Relaxed structures from a DFT study of interstitial Na at the Si core of the basal 30° Shockley partial in SiC (P63mc)

They can include metastable forms and reference structures, such as a clean host or a free molecule. Learned potentials proposed many of the starting structures, and made any amorphous part.

The defect in the dipole's cell (C448NaSi448, charge +1), relaxed in r2SCAN:
897
Lattice="19.1785 -20.1684 -0.681 18.2296 20.1684 0.7312 0 0 12.3107" pbc="T T T"
Si 11.868 0.263 0.045
Si 20.81 -2.202 0.128
C 15.393 -0.332 0.084
Si 27.62 0.611 0.141
C 17.273 -17.959 0.198
Si 20.838 -17.335 0.2
C 20.894 -5.357 0.239
Si 19.101 -4.732 0.226
C 19.049 -2.836 0.155
C 24.434 -2.8 0.174
Si 15.489 -2.221 0.191
Si 26.213 -2.152 0.2
C 15.554 -15.436 0.29
C 20.888 -15.445 0.252
Si 19.115 -14.811 0.263
C 19.141 -12.916 0.293
C 24.502 -12.93 0.316
Si 15.587 -12.288 0.326
Si 20.926 -12.293 0.293
C 15.593 -10.405 0.325
C 20.932 -10.401 0.303
Si 17.369 -9.774 0.302
Si 22.713 -9.769 0.324
C 17.361 -7.881 0.283
C 22.704 -7.866 0.317
Si 15.582 -7.262 0.297
Si 20.916 -7.249 0.282
C 15.561 -5.377 0.27
Si 13.78 -4.757 0.31
Si 24.473 -4.704 0.274
C 13.741 -2.864 0.274
Si 10.249 -2.319 0.337
C 13.807 -12.903 0.365
C 10.258 -10.39 0.426
C 26.288 -10.408 0.385
Si 12.037 -9.773 0.376
C 12.033 -7.893 0.356
Si 10.253 -7.285 0.417
Si 26.284 -7.223 0.394
C 10.249 -5.414 0.421
C 26.281 -5.308 0.36
Si 28.071 -9.776 0.453
C 28.067 -7.861 0.481
Si 8.479 -4.786 0.496
C 8.487 -2.908 0.536
C 31.685 -5.364 0.606
Si 29.911 -4.731 0.565
Si 8.668 0.246 0.593
C 3.221 -2.847 0.67
C 29.981 -2.835 0.661
Si 5 -2.223 0.653
Si 31.787 -2.199 0.716
C 5.075 -0.329 0.751
Si 3.328 0.31 0.781
Si 35.431 0.319 0.846
C 31.907 -0.303 0.862
C 3.427 2.2 0.877
Si 7.051 2.784 0.94
Si 30.187 0.35 0.962
C 8.848 2.112 0.99
C 30.213 2.247 1.043
Si 33.747 2.846 0.969
C 7.091 4.682 0.998
Si 5.304 5.334 0.967
Si 7.112 7.855 1.042
Si 10.698 5.293 1.123
Si 32.022 5.378 1.073
C 10.691 7.208 1.125
Si 28.495 2.992 1.159
C 28.495 4.837 1.167
Si 26.711 5.426 1.238
C 26.709 7.299 1.229
Si 12.473 7.848 1.207
Si 28.489 7.908 1.171
C 12.466 9.749 1.218
Si 24.927 10.4 1.227
C 24.929 12.28 1.223
C 25.003 2.251 1.309
C 12.498 4.681 1.258
C 23.184 4.751 1.317
Si 16.076 5.347 1.326
Si 21.403 5.372 1.339
C 16.053 7.243 1.283
C 21.385 7.263 1.307
Si 17.828 7.873 1.303
Si 23.153 7.897 1.282
C 17.819 9.762 1.293
C 23.15 9.775 1.265
Si 14.252 10.383 1.264
Si 19.598 10.397 1.292
C 14.258 12.284 1.286
C 19.605 12.29 1.301
Si 12.479 12.91 1.254
Si 17.831 12.911 1.311
Si 23.159 12.908 1.27
C 17.856 14.801 1.344
C 23.175 14.79 1.302
Si 16.087 15.433 1.345
Si 21.412 15.429 1.34
Si 25.079 0.354 1.423
C 14.34 2.187 1.419
C 19.705 2.214 1.42
Si 12.523 2.783 1.353
Si 17.915 2.835 1.422
Si 23.222 2.866 1.364
C 17.865 4.724 1.355
C 16.138 17.33 1.409
Si 17.929 17.961 1.423
C 23.349 -0.299 1.511
Si 19.801 0.319 1.526
C 18.008 19.856 1.501
C 18.056 -0.324 1.568
Si 14.449 0.296 1.597
C 19.934 -17.961 1.725
Si 18.172 -17.33 1.745
C 16.391 -2.848 1.729
C 21.729 -2.825 1.688
Si 18.145 -2.212 1.681
Si 23.498 -2.185 1.68
C 12.662 -0.353 1.692
C 18.217 -15.441 1.798
Si 16.45 -14.806 1.828
Si 21.794 -14.818 1.8
C 21.819 -12.919 1.83
Si 18.253 -12.292 1.836
C 18.26 -10.404 1.84
Si 20.038 -9.771 1.838
C 14.695 -7.882 1.846
C 20.029 -7.875 1.823
Si 18.246 -7.256 1.815
C 18.224 -5.367 1.777
C 23.581 -5.337 1.814
Si 16.439 -4.741 1.79
Si 21.779 -4.722 1.771
C 27.216 -2.726 1.814
Si 12.826 -2.235 1.806
C 16.472 -12.914 1.857
Si 12.927 -12.271 1.915
Si 23.607 -12.299 1.852
C 12.929 -10.396 1.907
C 23.61 -10.4 1.869
Si 14.704 -9.771 1.867
Si 25.393 -9.767 1.915
C 25.387 -7.854 1.921
Si 12.913 -7.266 1.882
Si 23.596 -7.237 1.859
C 12.894 -5.381 1.866
Si 11.113 -4.759 1.943
Si 27.195 -4.666 1.905
Si 9.365 -9.773 1.974
C 9.363 -7.899 1.961
Si 7.59 -7.276 2.022
Si 28.967 -7.238 2.04
C 7.598 -5.402 2.046
C 11.066 -2.833 1.95
C 28.977 -5.33 2.062
Si 5.839 -4.751 2.107
Si 7.666 -2.26 2.118
Si 32.592 -4.732 2.171
C 5.877 -2.858 2.166
C 32.65 -2.833 2.248
Si 2.352 -2.211 2.22
Si 29.061 -2.165 2.173
C 7.827 -0.369 2.196
Si 34.447 -2.205 2.28
C 2.422 -0.316 2.298
Si 0.672 0.317 2.322
Si 6.027 0.285 2.279
C 34.536 -0.309 2.378
Si 32.787 0.329 2.421
Si 27.644 0.56 2.429
C 6.126 2.172 2.447
Si 4.346 2.817 2.433
C 29.285 -0.295 2.487
C 32.854 2.219 2.506
C 4.395 4.71 2.49
Si 9.781 2.724 2.62
Si 31.106 2.869 2.58
C 9.792 4.643 2.626
C 31.13 4.754 2.62
Si 8.001 5.305 2.561
C 8.008 7.218 2.586
C 27.624 2.385 2.719
Si 29.378 5.431 2.696
C 29.379 7.303 2.703
Si 9.793 7.844 2.654
C 9.788 9.751 2.682
Si 11.571 10.385 2.749
Si 25.85 2.926 2.822
C 25.828 4.794 2.794
Si 13.395 5.326 2.799
Si 24.053 5.4 2.84
C 13.376 7.228 2.761
C 18.721 7.253 2.849
C 24.043 7.282 2.818
Si 15.155 7.862 2.811
Si 20.493 7.883 2.844
Si 25.817 7.907 2.775
C 15.146 9.755 2.809
C 20.487 9.768 2.829
C 25.816 9.778 2.757
Si 16.927 10.39 2.83
Si 22.262 10.402 2.809
C 11.572 12.294 2.777
C 16.935 12.287 2.845
C 22.269 12.289 2.812
Si 15.157 12.908 2.835
Si 20.497 12.913 2.841
C 11.607 2.133 2.895
C 22.355 2.228 2.92
Si 15.237 2.822 2.947
Si 20.572 2.847 2.945
C 15.191 4.711 2.866
C 20.527 4.734 2.889
Si 18.744 5.359 2.887
C 15.185 14.802 2.869
C 20.519 14.799 2.873
Si 18.753 15.433 2.892
C 26.049 -0.252 2.985
Si 22.439 0.335 3.031
C 17.036 2.204 2.97
C 18.798 17.327 2.952
C 15.401 -0.337 3.127
C 20.696 -0.314 3.081
Si 17.145 0.309 3.082
C 19.047 -2.836 3.234
Si 20.809 -2.202 3.205
C 17.275 -17.959 3.277
Si 20.839 -17.335 3.276
C 20.889 -15.445 3.33
Si 19.116 -14.811 3.341
C 15.562 -5.378 3.344
C 20.894 -5.357 3.316
Si 19.101 -4.732 3.304
C 13.741 -2.869 3.331
C 24.448 -2.791 3.252
Si 15.488 -2.224 3.255
Si 26.234 -2.126 3.274
Si 11.791 0.253 3.294
C 15.556 -15.435 3.368
C 13.808 -12.902 3.444
C 19.141 -12.916 3.37
C 24.5 -12.927 3.393
Si 15.588 -12.287 3.403
Si 20.926 -12.293 3.37
C 15.593 -10.404 3.4
C 20.932 -10.402 3.38
Si 17.369 -9.774 3.379
Si 22.713 -9.769 3.401
C 12.034 -7.892 3.433
C 17.361 -7.882 3.359
C 22.704 -7.866 3.393
Si 15.582 -7.262 3.375
Si 20.916 -7.249 3.359
C 26.283 -5.305 3.433
Si 13.781 -4.759 3.382
Si 24.477 -4.696 3.35
C 10.257 -10.387 3.505
C 26.288 -10.408 3.463
Si 12.038 -9.772 3.452
Si 28.071 -9.776 3.531
Si 10.253 -7.287 3.485
Si 26.284 -7.221 3.469
C 10.248 -5.417 3.491
C 28.066 -7.862 3.559
Si 8.476 -4.791 3.585
Si 29.9 -4.711 3.636
C 8.474 -2.919 3.647
Si 10.228 -2.318 3.598
C 31.676 -5.357 3.683
C 3.222 -2.846 3.741
C 29.945 -2.812 3.711
Si 5.002 -2.223 3.722
Si 31.76 -2.192 3.789
C 5.084 -0.329 3.795
Si 3.332 0.31 3.838
Si 8.594 0.26 3.842
C 31.874 -0.296 3.946
Si 35.433 0.32 3.927
Si 30.125 0.354 4.023
C 3.429 2.2 3.952
Si 7.037 2.8 4.025
Si 33.748 2.847 4.048
Si 5.301 5.339 4.045
C 8.813 2.136 4.087
C 30.211 2.244 4.118
C 7.083 4.692 4.077
Si 7.112 7.854 4.119
C 10.218 -0.508 4.16
Si 28.487 2.953 4.229
C 28.492 4.818 4.244
Si 10.7 5.293 4.197
Si 32.024 5.379 4.152
C 10.691 7.208 4.202
Si 28.488 7.913 4.25
C 12.503 4.686 4.329
Si 26.714 5.424 4.315
C 26.71 7.299 4.307
Si 12.474 7.847 4.284
C 12.466 9.749 4.296
C 23.15 9.776 4.342
Si 14.251 10.384 4.341
Si 24.927 10.401 4.304
C 24.93 12.281 4.3
Si 12.476 12.915 4.331
Si 23.16 12.908 4.346
C 24.992 2.261 4.379
Si 12.537 2.793 4.424
Si 23.217 2.868 4.437
C 17.863 4.723 4.433
C 23.181 4.754 4.394
Si 16.074 5.346 4.404
Si 21.401 5.374 4.415
C 16.052 7.242 4.362
C 21.384 7.264 4.385
Si 17.828 7.873 4.381
Si 23.153 7.898 4.359
C 17.819 9.762 4.371
Si 19.598 10.397 4.37
C 14.255 12.286 4.363
C 19.605 12.29 4.379
Si 17.831 12.911 4.389
C 17.857 14.801 4.422
C 23.175 14.791 4.375
Si 16.088 15.433 4.424
Si 21.412 15.429 4.415
Si 25.091 0.37 4.477
C 14.357 2.189 4.492
C 19.701 2.213 4.498
Si 17.911 2.834 4.5
C 16.141 17.329 4.489
Si 17.93 17.961 4.503
C 18.035 -0.323 4.647
C 23.35 -0.292 4.572
Si 19.787 0.318 4.602
C 18.009 19.856 4.583
Si 23.495 -2.178 4.747
C 12.847 -0.369 4.749
Si 14.535 0.295 4.659
C 19.937 -17.962 4.803
Si 18.173 -17.331 4.824
Si 21.779 -4.722 4.846
C 16.379 -2.845 4.807
C 21.728 -2.824 4.761
Si 18.136 -2.212 4.757
C 18.218 -15.442 4.876
Si 16.45 -14.805 4.906
Si 21.791 -14.814 4.879
C 16.471 -12.913 4.935
C 21.817 -12.917 4.908
Si 18.253 -12.292 4.914
Si 23.606 -12.299 4.93
C 18.259 -10.404 4.918
C 23.61 -10.401 4.947
Si 14.708 -9.777 4.945
Si 20.038 -9.772 4.915
C 14.706 -7.894 4.923
C 20.028 -7.876 4.899
Si 18.244 -7.256 4.892
Si 23.595 -7.238 4.934
C 12.927 -5.42 4.943
C 18.22 -5.367 4.854
C 23.58 -5.339 4.888
Si 16.433 -4.74 4.868
C 27.2 -2.737 4.886
Si 12.872 -2.263 4.88
Si 12.927 -12.27 4.992
C 12.93 -10.395 4.984
Si 25.393 -9.767 4.992
C 9.365 -7.89 5.04
C 25.386 -7.853 4.996
Si 12.93 -7.286 4.96
Si 11.153 -4.838 5.017
Si 27.189 -4.668 4.979
C 11.167 -3.01 5.02
Si 9.366 -9.768 5.053
Si 7.589 -7.278 5.101
Si 28.966 -7.235 5.116
C 7.59 -5.406 5.126
C 28.974 -5.327 5.136
Si 5.83 -4.757 5.185
Si 32.588 -4.729 5.245
C 5.844 -2.871 5.245
Si 7.603 -2.253 5.2
Si 29.026 -2.156 5.229
C 32.641 -2.832 5.317
Si 2.359 -2.211 5.298
C 7.615 -0.359 5.297
Si 34.441 -2.204 5.353
C 2.442 -0.316 5.375
Si 0.681 0.316 5.4
Si 5.93 0.301 5.371
C 29.17 -0.267 5.52
C 34.531 -0.309 5.452
Si 32.782 0.33 5.485
C 6.102 2.186 5.527
Si 4.335 2.829 5.513
C 32.852 2.219 5.583
Si 31.104 2.867 5.647
C 4.389 4.718 5.568
Si 8.003 5.306 5.638
Si 9.8 2.737 5.688
C 9.797 4.65 5.703
C 31.129 4.753 5.696
C 8.009 7.218 5.664
Si 9.794 7.843 5.732
C 27.591 2.391 5.762
Si 29.378 5.433 5.763
C 13.375 7.226 5.84
C 29.38 7.303 5.778
C 9.788 9.751 5.76
C 25.816 9.78 5.835
Si 11.571 10.386 5.826
C 10.244 -0.517 5.899
Si 25.831 2.939 5.884
C 15.189 4.71 5.947
C 25.821 4.803 5.871
Si 13.393 5.322 5.88
Si 24.048 5.405 5.916
C 18.721 7.253 5.926
C 24.042 7.285 5.895
Si 15.154 7.861 5.889
Si 20.493 7.884 5.922
Si 25.817 7.908 5.851
C 15.145 9.755 5.886
C 20.487 9.769 5.907
Si 16.927 10.39 5.908
Si 22.263 10.403 5.886
C 11.57 12.295 5.854
C 16.934 12.287 5.923
C 22.27 12.29 5.889
Si 15.156 12.91 5.912
Si 20.498 12.913 5.918
C 15.182 14.803 5.946
C 25.938 -0.285 6.011
C 11.638 2.152 5.955
C 22.353 2.229 5.996
Si 15.234 2.82 6.028
Si 20.571 2.848 6.021
C 20.526 4.735 5.966
Si 18.743 5.36 5.964
C 20.521 14.8 5.951
Si 18.754 15.433 5.97
C 18.803 17.328 6.03
Si 22.432 0.335 6.093
Si 27.585 0.565 6.054
C 17.034 2.204 6.053
C 15.393 -0.332 6.239
C 20.692 -0.315 6.152
Si 11.868 0.263 6.2
Si 17.141 0.309 6.181
C 19.043 -2.838 6.307
C 24.424 -2.804 6.328
Si 15.488 -2.221 6.346
Si 20.802 -2.203 6.276
Si 26.197 -2.141 6.323
C 17.273 -17.959 6.354
Si 20.838 -17.334 6.356
C 15.554 -15.435 6.446
C 20.889 -15.444 6.408
Si 19.116 -14.811 6.419
C 19.141 -12.916 6.448
Si 20.926 -12.293 6.448
C 17.361 -7.881 6.438
Si 20.915 -7.25 6.436
C 15.561 -5.377 6.425
C 20.892 -5.359 6.391
Si 19.099 -4.733 6.38
Si 24.468 -4.706 6.426
C 13.741 -2.864 6.429
C 13.807 -12.903 6.521
C 24.502 -12.93 6.471
Si 15.587 -12.288 6.482
C 15.593 -10.405 6.481
C 20.931 -10.402 6.458
C 26.288 -10.408 6.54
Si 12.037 -9.773 6.531
Si 17.369 -9.774 6.457
Si 22.713 -9.769 6.478
C 12.033 -7.893 6.511
C 22.703 -7.868 6.469
Si 15.582 -7.262 6.453
Si 26.282 -7.223 6.545
C 26.277 -5.309 6.509
Si 13.78 -4.757 6.466
Si 10.249 -2.319 6.492
C 10.257 -10.389 6.582
Si 28.071 -9.775 6.608
C 28.066 -7.861 6.636
Si 10.253 -7.285 6.572
C 10.249 -5.414 6.576
Si 8.479 -4.785 6.652
Si 29.898 -4.708 6.704
C 8.487 -2.908 6.692
Si 8.668 0.246 6.748
C 31.674 -5.354 6.759
C 3.222 -2.847 6.825
C 29.94 -2.804 6.77
Si 5 -2.223 6.808
Si 31.759 -2.195 6.856
C 5.075 -0.329 6.907
Si 3.328 0.31 6.937
C 31.874 -0.298 7.006
Si 35.428 0.32 7.001
C 3.427 2.2 7.033
Si 30.139 0.347 7.077
C 8.848 2.112 7.146
Si 7.051 2.784 7.095
Si 33.746 2.846 7.124
Si 5.304 5.334 7.122
C 30.199 2.243 7.187
C 7.091 4.682 7.153
Si 32.021 5.377 7.228
Si 7.112 7.855 7.197
Si 28.484 2.991 7.283
C 28.491 4.837 7.314
Si 10.698 5.293 7.278
C 10.691 7.208 7.281
Si 28.488 7.909 7.327
C 12.498 4.681 7.414
Si 26.708 5.428 7.39
C 16.053 7.243 7.439
C 26.708 7.3 7.384
Si 12.473 7.848 7.362
Si 23.152 7.898 7.437
C 12.466 9.75 7.374
C 17.819 9.763 7.448
C 23.15 9.776 7.42
Si 14.25 10.385 7.419
Si 19.598 10.397 7.448
Si 24.926 10.4 7.382
C 14.255 12.287 7.441
C 24.929 12.28 7.379
Si 12.475 12.916 7.408
Si 23.159 12.908 7.426
Si 25.027 0.358 7.538
C 24.99 2.256 7.452
Si 12.524 2.783 7.508
Si 23.213 2.87 7.514
C 17.865 4.724 7.511
C 23.179 4.754 7.471
Si 16.076 5.347 7.481
Si 21.4 5.374 7.493
C 21.383 7.264 7.462
Si 17.828 7.874 7.459
C 19.605 12.29 7.456
Si 17.83 12.912 7.466
C 17.855 14.802 7.499
C 23.175 14.79 7.458
Si 16.086 15.434 7.5
Si 21.412 15.429 7.495
C 14.34 2.187 7.575
C 19.705 2.214 7.577
Si 17.915 2.835 7.578
C 16.137 17.33 7.564
Si 17.928 17.961 7.579
C 18.055 -0.324 7.725
C 23.313 -0.303 7.654
Si 19.798 0.319 7.681
C 18.006 19.857 7.657
C 21.711 -2.83 7.837
Si 18.144 -2.213 7.836
Si 23.465 -2.188 7.814
C 12.662 -0.353 7.848
Si 14.45 0.296 7.753
C 19.933 -17.961 7.881
Si 18.171 -17.33 7.9
C 18.223 -5.368 7.932
Si 16.438 -4.741 7.946
Si 21.772 -4.727 7.923
C 16.391 -2.849 7.884
C 27.197 -2.742 7.944
C 18.217 -15.441 7.953
Si 16.45 -14.806 7.983
Si 21.794 -14.818 7.956
C 16.472 -12.914 8.012
C 21.819 -12.919 7.985
Si 18.253 -12.292 7.992
Si 23.607 -12.299 8.007
C 18.26 -10.404 7.995
C 23.609 -10.4 8.024
Si 14.703 -9.772 8.022
Si 20.038 -9.772 7.993
C 14.694 -7.882 8.001
C 20.029 -7.875 7.978
Si 12.913 -7.266 8.038
Si 18.246 -7.256 7.97
Si 23.593 -7.243 8.011
C 12.894 -5.381 8.021
C 23.574 -5.347 7.964
Si 12.827 -2.236 7.961
Si 12.925 -12.274 8.07
C 12.928 -10.398 8.062
Si 9.364 -9.773 8.13
Si 25.393 -9.768 8.069
C 9.362 -7.899 8.117
C 25.386 -7.854 8.075
Si 11.113 -4.759 8.099
Si 27.19 -4.679 8.05
C 11.067 -2.833 8.106
Si 7.59 -7.276 8.177
Si 28.967 -7.235 8.193
C 7.598 -5.402 8.201
C 28.976 -5.323 8.212
Si 5.84 -4.751 8.262
Si 32.587 -4.728 8.321
C 5.877 -2.858 8.321
Si 7.666 -2.26 8.274
Si 29.049 -2.171 8.3
Si 27.599 0.613 8.341
C 32.637 -2.829 8.392
Si 2.351 -2.211 8.375
Si 34.44 -2.204 8.429
C 7.827 -0.369 8.352
Si 6.027 0.285 8.435
C 2.422 -0.316 8.453
C 34.524 -0.308 8.528
Si 0.672 0.317 8.477
C 29.226 -0.277 8.627
Si 32.771 0.33 8.564
C 6.127 2.172 8.602
Si 4.346 2.817 8.588
C 4.395 4.71 8.646
C 32.846 2.218 8.658
Si 31.097 2.865 8.725
Si 8.001 5.306 8.716
C 8.008 7.218 8.741
C 27.611 2.38 8.846
Si 9.781 2.724 8.775
C 9.792 4.643 8.782
C 31.125 4.75 8.773
Si 29.372 5.422 8.849
Si 9.793 7.844 8.81
C 9.788 9.752 8.837
C 25.824 4.795 8.946
C 13.376 7.228 8.916
C 29.377 7.296 8.859
Si 25.817 7.906 8.93
C 25.815 9.777 8.913
Si 11.571 10.386 8.903
C 11.571 12.296 8.932
Si 25.84 2.929 8.964
C 15.191 4.711 9.021
C 20.527 4.734 9.044
Si 13.395 5.326 8.954
Si 18.744 5.359 9.042
Si 24.05 5.402 8.994
C 18.721 7.253 9.004
C 24.042 7.283 8.973
Si 15.155 7.862 8.966
Si 20.493 7.884 9
C 15.145 9.756 8.963
C 20.487 9.769 8.985
Si 16.927 10.391 8.985
Si 22.262 10.402 8.964
C 16.934 12.288 9
C 22.269 12.289 8.967
Si 15.156 12.91 8.989
Si 20.497 12.913 8.996
C 15.181 14.804 9.023
C 20.519 14.799 9.028
Si 18.753 15.433 9.047
C 25.99 -0.253 9.051
C 11.607 2.133 9.05
C 17.037 2.204 9.126
C 22.357 2.228 9.077
Si 15.238 2.821 9.103
Si 20.573 2.847 9.101
C 18.798 17.327 9.107
C 20.694 -0.315 9.24
Si 17.146 0.309 9.239
Si 22.434 0.335 9.185
Si 26.128 -2.2 9.338
C 15.402 -0.337 9.284
C 17.272 -17.959 9.43
Si 20.839 -17.335 9.431
C 19.045 -2.837 9.39
C 24.389 -2.818 9.393
Si 15.489 -2.224 9.411
Si 20.804 -2.203 9.361
Si 11.791 0.252 9.449
C 15.554 -15.436 9.522
C 20.889 -15.445 9.485
Si 19.116 -14.811 9.496
C 19.141 -12.916 9.526
C 24.5 -12.927 9.548
Si 20.926 -12.293 9.526
C 20.931 -10.402 9.535
Si 17.369 -9.774 9.534
C 17.362 -7.882 9.514
C 22.704 -7.868 9.549
Si 15.582 -7.263 9.53
Si 20.915 -7.25 9.515
C 15.562 -5.378 9.5
C 20.893 -5.358 9.473
Si 13.782 -4.759 9.538
Si 19.099 -4.733 9.46
Si 24.459 -4.721 9.503
C 13.742 -2.869 9.486
C 13.807 -12.905 9.598
Si 15.587 -12.288 9.558
C 15.593 -10.405 9.555
C 26.288 -10.407 9.618
Si 12.037 -9.774 9.607
Si 22.713 -9.77 9.557
C 12.033 -7.893 9.588
Si 10.253 -7.287 9.64
Si 26.283 -7.224 9.624
C 10.248 -5.417 9.647
C 26.277 -5.305 9.587
C 10.257 -10.389 9.66
Si 28.071 -9.775 9.686
C 28.067 -7.859 9.713
Si 8.477 -4.792 9.74
C 31.676 -5.355 9.837
Si 29.9 -4.714 9.787
C 8.474 -2.919 9.802
Si 10.229 -2.318 9.753
C 3.222 -2.846 9.896
C 29.947 -2.806 9.863
Si 5.002 -2.223 9.877
Si 31.766 -2.193 9.939
C 5.084 -0.329 9.95
Si 3.332 0.31 9.993
Si 8.594 0.26 9.998
C 31.869 -0.298 10.097
Si 35.429 0.32 10.078
C 3.429 2.2 10.107
Si 30.138 0.369 10.188
C 8.813 2.136 10.242
Si 7.037 2.8 10.18
Si 33.744 2.846 10.2
C 7.083 4.693 10.232
Si 5.301 5.34 10.2
C 10.218 -0.508 10.315
C 30.208 2.244 10.273
Si 32.021 5.376 10.305
Si 7.112 7.855 10.275
Na 27.632 -0.615 10.389
Si 28.477 2.927 10.382
C 28.484 4.798 10.398
Si 10.7 5.293 10.353
C 10.691 7.208 10.357
Si 12.474 7.847 10.44
Si 28.487 7.909 10.405
C 25.001 2.267 10.535
C 12.503 4.686 10.485
C 23.182 4.754 10.549
Si 26.711 5.418 10.469
C 16.052 7.242 10.517
C 21.384 7.264 10.54
C 26.71 7.294 10.462
Si 17.828 7.873 10.537
Si 23.153 7.898 10.515
C 12.466 9.749 10.451
C 17.819 9.762 10.526
C 23.15 9.776 10.498
Si 14.251 10.384 10.497
Si 19.598 10.397 10.526
Si 24.927 10.401 10.459
C 14.255 12.287 10.519
C 19.605 12.29 10.534
C 24.93 12.281 10.455
Si 12.476 12.915 10.486
Si 17.83 12.911 10.544
Si 23.16 12.908 10.501
C 23.175 14.791 10.53
Si 25.084 0.385 10.623
C 14.357 2.189 10.647
Si 12.536 2.793 10.579
Si 23.219 2.87 10.594
C 17.864 4.722 10.589
Si 16.075 5.345 10.559
Si 21.402 5.374 10.571
C 17.855 14.802 10.577
Si 16.086 15.434 10.577
Si 21.412 15.429 10.57
C 16.137 17.33 10.64
C 23.359 -0.296 10.731
C 19.704 2.213 10.656
Si 17.913 2.833 10.656
Si 17.928 17.961 10.656
C 18.006 19.856 10.735
C 18.039 -0.322 10.806
Si 14.535 0.295 10.815
Si 19.792 0.318 10.763
C 21.726 -2.824 10.92
Si 18.138 -2.211 10.916
Si 23.489 -2.182 10.913
C 12.847 -0.369 10.904
C 19.936 -17.962 10.958
Si 18.172 -17.331 10.977
C 18.217 -15.442 11.03
Si 21.791 -14.814 11.034
Si 18.244 -7.256 11.048
C 18.22 -5.367 11.011
C 23.577 -5.343 11.048
Si 16.434 -4.74 11.024
Si 21.777 -4.723 11.004
C 16.381 -2.845 10.964
Si 12.872 -2.263 11.035
Si 16.449 -14.806 11.061
C 16.471 -12.914 11.09
C 21.818 -12.917 11.063
Si 12.926 -12.273 11.147
Si 18.253 -12.292 11.069
Si 23.606 -12.299 11.086
C 12.929 -10.397 11.139
C 18.259 -10.404 11.073
C 23.61 -10.4 11.103
Si 14.708 -9.778 11.1
Si 20.038 -9.772 11.071
Si 25.393 -9.767 11.148
C 14.705 -7.895 11.079
C 20.028 -7.875 11.056
Si 12.93 -7.287 11.115
Si 23.594 -7.241 11.092
C 12.927 -5.42 11.098
Si 27.188 -4.68 11.14
C 27.2 -2.763 11.054
Si 9.366 -9.769 11.208
C 9.365 -7.891 11.195
C 25.387 -7.852 11.154
Si 11.154 -4.838 11.173
C 11.167 -3.01 11.175
Si 7.588 -7.278 11.256
Si 28.968 -7.237 11.272
C 7.59 -5.406 11.281
C 28.979 -5.327 11.294
Si 5.83 -4.757 11.34
Si 32.59 -4.732 11.4
C 5.844 -2.871 11.401
Si 7.603 -2.253 11.355
C 32.644 -2.832 11.471
Si 2.358 -2.211 11.453
Si 29.112 -2.231 11.459
Si 34.445 -2.205 11.507
C 7.615 -0.36 11.452
C 2.441 -0.316 11.529
Si 5.93 0.301 11.526
C 34.534 -0.309 11.604
Si 0.68 0.316 11.554
Si 32.787 0.33 11.642
C 6.102 2.186 11.683
C 32.851 2.219 11.737
Si 4.335 2.829 11.668
C 4.389 4.718 11.723
C 29.224 -0.263 11.763
Si 9.8 2.737 11.843
Si 31.104 2.869 11.807
Si 8.003 5.306 11.793
C 8.009 7.219 11.819
C 27.603 2.382 11.949
C 9.797 4.65 11.858
C 31.128 4.752 11.851
Si 29.374 5.424 11.917
C 29.378 7.297 11.931
Si 9.794 7.843 11.887
C 9.788 9.751 11.915
C 25.824 4.798 12.028
Si 13.393 5.322 12.035
C 13.375 7.225 11.995
Si 15.154 7.861 12.044
Si 25.818 7.906 12.007
C 15.145 9.754 12.041
C 25.817 9.779 11.99
Si 11.571 10.385 11.981
Si 22.263 10.402 12.042
C 11.572 12.294 12.01
C 22.27 12.29 12.044
C 10.244 -0.517 12.054
C 11.638 2.152 12.11
Si 25.839 2.933 12.053
C 15.189 4.71 12.102
C 20.529 4.734 12.122
Si 18.745 5.359 12.12
Si 24.05 5.402 12.073
C 18.722 7.253 12.082
C 24.043 7.284 12.051
Si 20.494 7.883 12.077
C 20.487 9.768 12.062
Si 16.927 10.39 12.063
C 16.934 12.287 12.078
Si 15.157 12.909 12.067
Si 20.498 12.913 12.073
C 15.183 14.802 12.101
C 20.52 14.8 12.106
Si 18.754 15.433 12.125
C 25.993 -0.271 12.182
C 17.034 2.204 12.208
C 22.362 2.228 12.154
Si 15.234 2.821 12.183
Si 20.576 2.846 12.178
C 18.801 17.328 12.184
C 20.706 -0.314 12.313
Si 17.142 0.31 12.337
Si 22.452 0.335 12.261
